Relaxed crystal structures

TaNiPt2 (P21), relaxed in r2SCAN:
{"group": "P2_1", "cell": {"a": 4.791, "b": 5.411, "c": 9.126, "beta": 101.03}, "sites": [["Ta", "2a", 0.879, 0.25, 0.1222], ["Pt", "2a", 0.8908, 0.7492, 0.1239], ["Ni", "2a", 0.3837, 0.0016, 0.1273], ["Pt", "2a", 0.395, 0.4988, 0.1263], ["Ta", "2a", 0.2904, 0.7508, 0.373], ["Pt", "2a", 0.2955, 0.2514, 0.372], ["Pt", "2a", 0.795, 0.0017, 0.3772], ["Ni", "2a", 0.7938, 0.4989, 0.379]]}

TaPt6Sb (P21/m), relaxed in r2SCAN:
{"group": "P2_1/m", "cell": {"a": 7.532, "b": 4.558, "c": 7.606, "beta": 95.95}, "sites": [["Ta", "2e", 0.2065, 0.25, 0.9574], ["Sb", "2e", 0.7175, 0.25, 0.4765], ["Pt", "2e", 0.4459, 0.25, 0.7088], ["Pt", "2e", 0.9522, 0.25, 0.2012], ["Pt", "2e", 0.3214, 0.25, 0.3122], ["Pt", "2e", 0.8421, 0.25, 0.8465], ["Pt", "2e", 0.5784, 0.25, 0.0791], ["Pt", "2e", 0.0828, 0.25, 0.587]]}

TaPt3 (Pmma), relaxed in r2SCAN:
{"group": "Pmma", "cell": {"a": 9.17, "b": 5.568, "c": 4.889}, "sites": [["Ta", "2a", 0, 0, 0], ["Pt", "2b", 0, 0.5, 0], ["Pt", "4h", 0, 0.2518, 0.5], ["Ta", "2f", 0.25, 0.5, 0.3339], ["Pt", "2e", 0.25, 0, 0.3175], ["Pt", "4k", 0.25, 0.2513, 0.8313]]}

Ta2Ni3Pt3 (P21/m), relaxed in r2SCAN:
{"group": "P2_1/m", "cell": {"a": 4.693, "b": 5.391, "c": 8.972, "beta": 100.63}, "sites": [["Ta", "2e", 0.8835, 0.25, 0.1255], ["Ni", "2e", 0.8792, 0.75, 0.1287], ["Pt", "4f", 0.3774, -0.0011, 0.129], ["Ta", "2e", 0.2663, 0.75, 0.3749], ["Pt", "2e", 0.2944, 0.25, 0.3885], ["Ni", "4f", 0.7973, -0.0003, 0.3745]]}
